Relaxed structures from a DFT study of Ir on C's site in SiC (P63mc); 4H polytype, quasi-cubic (k) C site

They can include metastable forms, forms that only their symmetry keeps from distorting, and reference structures, such as a clean host or a free molecule. Many lattices were held, and may come from another functional.

A supercell with the defect (35 C, 1 Ir and 36 Si atoms, charge +1), relaxed in r2SCAN:
72
Lattice="9.228 0 0 4.614 7.9917 0 0 0 10.0714" pbc="T T T"
Si 4.614 2.664 0.009
Ir 0 0 1.801
C 3.115 0.008 1.881
C 6.112 0.01 1.879
C 1.566 2.695 1.879
C 4.614 2.664 1.896
C 7.663 2.695 1.881
C 3.063 5.29 1.881
C 6.164 5.289 1.879
C 9.228 5.328 1.889
Si 3.081 1.779 2.531
Si 6.147 1.78 2.531
Si 4.614 4.434 2.531
Si 7.69 4.441 2.518
Si 10.765 4.44 2.518
Si 9.228 7.103 2.518
Si 9.229 2.025 2.615
Si 6.367 6.979 2.615
Si 12.088 6.981 2.616
C 3.074 1.775 4.42
C 6.154 1.775 4.42
C 4.614 4.443 4.42
C 7.692 4.442 4.406
C 10.764 4.441 4.406
C 9.228 7.102 4.406
C 9.229 1.815 4.461
C 6.185 7.084 4.461
C 12.27 7.086 4.461
Si 0 0 5.005
Si 4.614 2.664 5.042
Si 9.228 5.328 5.038
Si 3.098 0.004 5.053
Si 6.13 0.005 5.054
Si 1.553 2.681 5.054
Si 7.676 2.681 5.053
Si 3.069 5.307 5.053
Si 6.159 5.307 5.054
C 0 0 6.91
C 4.614 2.664 6.927
C 7.684 2.679 6.921
C 10.772 2.679 6.923
C 6.162 5.315 6.923
C 9.228 5.328 6.923
C 12.294 5.316 6.921
C 7.706 7.99 6.921
C 10.75 7.99 6.923
Si 1.567 0.905 7.498
Si 7.661 0.906 7.498
Si 4.613 6.183 7.498
Si 4.613 0.894 7.565
Si 3.081 3.55 7.565
Si 6.147 3.549 7.565
Si 9.228 3.555 7.553
Si 7.693 6.214 7.553
Si 10.763 6.215 7.553
C 1.578 0.911 9.385
C 7.65 0.912 9.385
C 9.228 3.553 9.446
C 4.613 6.17 9.385
C 7.69 6.216 9.446
C 10.765 6.216 9.446
C 4.613 0.89 9.453
C 3.078 3.552 9.453
C 6.15 3.551 9.453
Si 0 0 9.669
Si 7.692 2.673 10.062
Si 10.765 2.673 10.061
Si 6.16 5.325 10.061
Si 9.228 5.328 10.07
Si 12.296 5.326 10.062
Si 7.696 7.986 10.062
Si 10.759 7.987 10.061

A supercell with the defect (127 C, 1 Ir and 128 Si atoms, charge +1), relaxed in r2SCAN:
256
Lattice="12.304 0 0 6.152 10.6556 0 0 0 20.1428" pbc="T T T"
Ir 18.451 10.651 1.813
C 3.133 0.006 1.88
C 6.151 0.007 1.88
C 9.168 0.008 1.881
C 1.571 2.712 1.881
C 4.615 2.665 1.886
C 7.689 2.665 1.887
C 10.733 2.716 1.884
C 3.081 5.324 1.88
C 6.153 5.327 1.887
C 9.224 5.326 1.882
C 12.302 5.332 1.889
C 4.59 7.935 1.882
C 7.718 7.937 1.885
C 10.769 7.988 1.889
C 13.838 7.989 1.889
Si 3.085 1.782 2.531
Si 6.153 1.781 2.52
Si 9.222 1.784 2.533
Si 4.618 4.438 2.52
Si 7.689 4.44 2.519
Si 10.748 4.474 2.521
Si 13.858 4.474 2.523
Si 6.155 7.094 2.533
Si 9.248 7.071 2.522
Si 12.304 7.104 2.522
Si 15.359 7.072 2.524
Si 10.804 9.764 2.524
Si 13.804 9.765 2.525
Si 12.304 2.038 2.614
Si 7.918 9.636 2.615
Si 16.685 9.633 2.618
C 3.076 1.776 4.422
C 6.154 1.777 4.413
C 9.231 1.776 4.423
C 4.616 4.441 4.413
C 7.692 4.441 4.413
C 10.764 4.448 4.415
C 13.846 4.447 4.416
C 6.154 7.107 4.423
C 9.233 7.099 4.415
C 12.306 7.105 4.414
C 15.378 7.099 4.416
C 10.774 9.768 4.416
C 13.837 9.769 4.416
C 12.305 1.818 4.462
C 7.727 9.748 4.462
C 16.884 9.748 4.464
Si 0.001 0.001 5.02
Si 6.152 0.003 5.047
Si 4.618 2.666 5.043
Si 7.687 2.667 5.043
Si 3.079 5.327 5.047
Si 6.153 5.324 5.043
Si 9.226 5.327 5.047
Si 12.304 5.332 5.044
Si 10.769 7.99 5.044
Si 13.84 7.991 5.044
Si 3.098 0.006 5.067
Si 9.206 0.007 5.068
Si 1.554 2.681 5.067
Si 10.751 2.681 5.067
Si 4.609 7.969 5.068
Si 7.697 7.97 5.068
C 0 0 6.912
C 3.082 0.002 6.94
C 6.152 0.002 6.929
C 9.221 0.002 6.941
C 1.543 2.668 6.94
C 4.615 2.664 6.927
C 7.689 2.664 6.928
C 10.761 2.669 6.94
C 3.077 5.327 6.929
C 6.152 5.326 6.928
C 9.227 5.327 6.929
C 12.304 5.328 6.926
C 4.613 7.984 6.941
C 7.691 7.985 6.94
C 10.766 7.991 6.926
C 13.842 7.991 6.927
Si 1.537 0.887 7.559
Si 4.617 0.89 7.566
Si 7.685 0.891 7.567
Si 10.765 0.887 7.559
Si 3.08 3.553 7.566
Si 6.151 3.551 7.56
Si 9.222 3.553 7.566
Si 12.303 3.554 7.564
Si 4.614 6.209 7.567
Si 7.688 6.21 7.567
Si 10.765 6.215 7.559
Si 13.841 6.215 7.559
Si 6.151 8.879 7.559
Si 9.23 8.877 7.564
Si 12.303 8.879 7.559
Si 15.376 8.877 7.564
C 1.535 0.886 9.448
C 10.765 0.886 9.448
C 10.763 6.214 9.449
C 13.84 6.214 9.449
C 6.15 8.879 9.448
C 12.302 8.878 9.449
C 4.613 0.888 9.453
C 7.686 0.888 9.454
C 6.15 3.55 9.45
C 3.076 3.55 9.453
C 9.224 3.55 9.453
C 12.302 3.551 9.451
C 4.613 6.212 9.454
C 7.687 6.212 9.453
C 9.227 8.877 9.451
C 15.377 8.877 9.451
Si -0.001 -0.001 10.072
Si 3.075 -0.001 10.072
Si 6.151 -0.001 10.074
Si 9.226 -0.001 10.072
Si 1.537 2.663 10.072
Si 4.614 2.664 10.075
Si 7.687 2.664 10.076
Si 10.764 2.663 10.072
Si 3.075 5.327 10.074
Si 6.151 5.325 10.076
Si 9.227 5.327 10.074
Si 12.303 5.328 10.072
Si 4.613 7.99 10.072
Si 7.689 7.99 10.072
Si 10.766 7.99 10.072
Si 13.84 7.99 10.072
C 0 0 11.956
C 3.076 0 11.957
C 6.152 0 11.957
C 9.227 0 11.957
C 1.538 2.664 11.957
C 4.615 2.664 11.959
C 7.689 2.664 11.959
C 10.766 2.664 11.957
C 3.076 5.328 11.957
C 6.152 5.326 11.959
C 9.228 5.328 11.957
C 12.304 5.329 11.956
C 4.614 7.991 11.957
C 7.69 7.991 11.957
C 10.767 7.991 11.956
C 13.841 7.991 11.956
Si 3.078 1.777 12.584
Si 6.153 1.776 12.587
Si 9.228 1.777 12.584
Si 12.305 1.777 12.582
Si 4.615 4.441 12.587
Si 7.691 4.441 12.587
Si 10.767 4.442 12.583
Si 13.842 4.442 12.583
Si 6.153 7.103 12.584
Si 9.231 7.104 12.583
Si 12.305 7.104 12.585
Si 15.379 7.104 12.583
Si 7.691 9.768 12.582
Si 10.768 9.767 12.583
Si 13.841 9.767 12.583
Si 16.919 9.768 12.582
C 3.079 1.778 14.476
C 6.154 1.777 14.48
C 9.229 1.778 14.476
C 12.306 1.779 14.475
C 4.616 4.442 14.48
C 7.693 4.442 14.48
C 10.769 4.446 14.474
C 13.844 4.446 14.474
C 6.154 7.104 14.476
C 9.234 7.104 14.474
C 12.306 7.106 14.479
C 15.379 7.104 14.474
C 7.693 9.769 14.475
C 10.771 9.767 14.474
C 13.841 9.767 14.474
C 16.919 9.769 14.475
Si 0.001 0.001 15.086
Si 6.153 0 15.098
Si 9.223 -0.001 15.086
Si 4.616 2.665 15.099
Si 7.691 2.665 15.099
Si 10.766 2.672 15.086
Si 13.844 2.672 15.086
Si 3.077 5.329 15.098
Si 6.153 5.328 15.099
Si 9.23 5.329 15.098
Si 12.305 5.331 15.098
Si 7.696 7.988 15.086
Si 10.769 7.992 15.098
Si 13.842 7.992 15.098
Si 16.914 7.989 15.086
Si 9.236 10.654 15.086
C 0.001 0.001 16.99
C 4.615 2.665 16.988
C 7.69 2.665 16.989
C 10.764 2.677 16.972
C 13.844 2.677 16.971
C 6.153 5.327 16.989
C 9.23 5.329 16.988
C 12.305 5.33 16.989
C 15.379 5.329 16.988
C 7.701 7.984 16.972
C 10.768 7.991 16.989
C 13.842 7.992 16.989
C 16.909 7.984 16.972
C 9.24 10.651 16.971
C 12.305 10.654 16.988
C 15.369 10.652 16.972
Si 1.569 0.906 17.561
Si 4.619 0.889 17.614
Si 7.685 0.889 17.614
Si 10.735 0.906 17.562
Si 3.079 3.555 17.614
Si 6.152 3.551 17.62
Si 9.224 3.556 17.615
Si 12.304 3.555 17.61
Si 4.613 6.21 17.614
Si 7.691 6.21 17.615
Si 10.766 6.216 17.619
Si 13.842 6.216 17.619
Si 6.152 8.843 17.562
Si 9.231 8.878 17.61
Si 12.304 8.879 17.619
Si 15.377 8.878 17.61
C 1.578 0.911 19.454
C 4.615 0.887 19.51
C 7.686 0.887 19.511
C 10.723 0.912 19.456
C 3.076 3.552 19.51
C 6.15 3.55 19.516
C 9.225 3.553 19.512
C 12.302 3.552 19.511
C 4.612 6.212 19.511
C 7.69 6.212 19.512
C 10.764 6.214 19.516
C 13.841 6.215 19.516
C 6.152 8.829 19.457
C 9.227 8.878 19.511
C 12.303 8.878 19.516
C 15.378 8.878 19.511
Si 0 0 19.75
Si 6.151 0.001 20.133
Si 4.613 2.663 20.138
Si 7.689 2.664 20.139
Si 10.765 2.679 20.132
Si 13.842 2.677 20.129
Si 3.076 5.326 20.134
Si 6.152 5.327 20.139
Si 9.227 5.327 20.136
Si 12.303 5.331 20.139
Si 7.702 7.983 20.132
Si 10.769 7.989 20.139
Si 13.839 7.99 20.14
Si 16.906 7.983 20.129
Si 9.239 10.649 20.128
Si 15.367 10.649 20.129

A supercell with the defect (35 C, 1 Ir and 36 Si atoms, charge +1), relaxed in HSE06 with r2SCAN's correction to the forces for the k-mesh:
72
Lattice="9.2062 0 0 4.6031 7.9728 0 0 0 10.0483" pbc="T T T"
Si 4.6 2.655 0.006
Ir 13.807 7.971 1.765
C 3.106 0.008 1.873
C 6.099 0.009 1.871
C 1.562 2.685 1.871
C 4.603 2.657 1.888
C 7.646 2.686 1.874
C 3.057 5.277 1.873
C 6.149 5.276 1.872
C 9.206 5.315 1.879
Si 3.076 1.776 2.521
Si 6.135 1.777 2.521
Si 4.605 4.425 2.521
Si 7.675 4.432 2.508
Si 10.742 4.431 2.507
Si 9.209 7.088 2.507
Si 9.21 2.015 2.606
Si 6.348 6.967 2.605
Si 12.066 6.968 2.606
C 3.073 1.776 4.405
C 6.146 1.776 4.405
C 9.213 1.814 4.448
C 4.609 4.438 4.405
C 7.681 4.437 4.391
C 10.744 4.436 4.39
C 6.175 7.074 4.447
C 9.213 7.09 4.39
C 12.249 7.075 4.448
Si 0.003 0.003 4.989
Si 3.093 0.007 5.035
Si 6.118 0.008 5.037
Si 1.552 2.678 5.037
Si 4.606 2.661 5.026
Si 7.661 2.678 5.036
Si 3.064 5.298 5.036
Si 6.148 5.298 5.037
Si 9.209 5.319 5.021
C 0.001 0 6.896
C 4.604 2.657 6.908
C 7.667 2.674 6.901
C 10.748 2.674 6.902
C 6.149 5.302 6.902
C 9.207 5.315 6.903
C 12.265 5.302 6.901
C 7.69 7.97 6.9
C 10.724 7.97 6.902
Si 1.565 0.902 7.474
Si 4.6 0.89 7.544
Si 7.638 0.903 7.474
Si 3.072 3.539 7.544
Si 6.13 3.537 7.544
Si 9.204 3.545 7.531
Si 4.601 6.162 7.474
Si 7.673 6.197 7.531
Si 10.736 6.197 7.532
C 1.571 0.904 9.359
C 4.596 0.882 9.428
C 7.624 0.906 9.359
C 3.064 3.538 9.428
C 6.13 3.537 9.427
C 9.2 3.539 9.42
C 4.596 6.147 9.359
C 7.666 6.195 9.42
C 10.734 6.196 9.42
Si 13.807 7.971 9.61
Si 7.671 2.664 10.036
Si 10.736 2.664 10.035
Si 6.143 5.31 10.035
Si 9.203 5.313 10.042
Si 12.263 5.311 10.036
Si 7.675 7.964 10.036
Si 10.731 7.965 10.035

A supercell with the defect (35 C, 1 Ir and 36 Si atoms, charge +1), relaxed in PBEsol with r2SCAN's correction to the forces for the k-mesh:
72
Lattice="9.2371 0 0 4.6185 7.9995 0 0 0 10.0796" pbc="T T T"
Si 4.615 2.664 0.006
Ir 0.001 0 1.784
C 3.118 0.008 1.878
C 6.118 0.01 1.875
C 1.569 2.695 1.875
C 4.618 2.666 1.894
C 7.669 2.695 1.877
C 3.068 5.294 1.878
C 6.168 5.292 1.876
C 9.237 5.332 1.885
Si 3.087 1.782 2.528
Si 6.156 1.782 2.528
Si 4.621 4.44 2.529
Si 7.702 4.448 2.516
Si 10.777 4.446 2.516
Si 9.241 7.111 2.516
Si 9.24 2.029 2.614
Si 6.375 6.986 2.614
Si 12.104 6.99 2.614
C 3.083 1.783 4.419
C 6.167 1.783 4.419
C 4.625 4.453 4.419
C 7.707 4.452 4.404
C 10.78 4.452 4.404
C 9.244 7.114 4.404
C 9.244 1.821 4.462
C 6.197 7.097 4.462
C 12.29 7.099 4.462
Si 0.003 0.004 5
Si 4.622 2.67 5.041
Si 9.241 5.337 5.038
Si 3.105 0.008 5.051
Si 6.139 0.009 5.053
Si 1.558 2.687 5.053
Si 7.686 2.688 5.051
Si 3.075 5.315 5.051
Si 6.168 5.315 5.053
C 0.001 0 6.913
C 4.619 2.666 6.929
C 7.692 2.683 6.922
C 10.783 2.683 6.924
C 6.17 5.319 6.924
C 9.238 5.333 6.924
C 12.305 5.32 6.922
C 7.716 7.996 6.922
C 10.76 7.996 6.924
Si 1.568 0.903 7.496
Si 7.666 0.904 7.497
Si 4.616 6.185 7.496
Si 4.616 0.893 7.568
Si 6.151 3.549 7.568
Si 3.083 3.55 7.568
Si 9.235 3.556 7.555
Si 7.698 6.218 7.555
Si 10.772 6.218 7.555
C 1.576 0.907 9.387
C 7.648 0.909 9.387
C 9.23 3.551 9.45
C 4.611 6.166 9.388
C 7.691 6.216 9.45
C 10.769 6.216 9.45
C 4.611 0.885 9.457
C 3.074 3.549 9.457
C 6.15 3.548 9.457
Si 13.852 7.997 9.654
Si 7.696 2.672 10.066
Si 10.771 2.671 10.065
Si 6.162 5.328 10.065
Si 9.233 5.331 10.073
Si 12.304 5.329 10.067
Si 7.699 7.991 10.067
Si 10.767 7.992 10.065
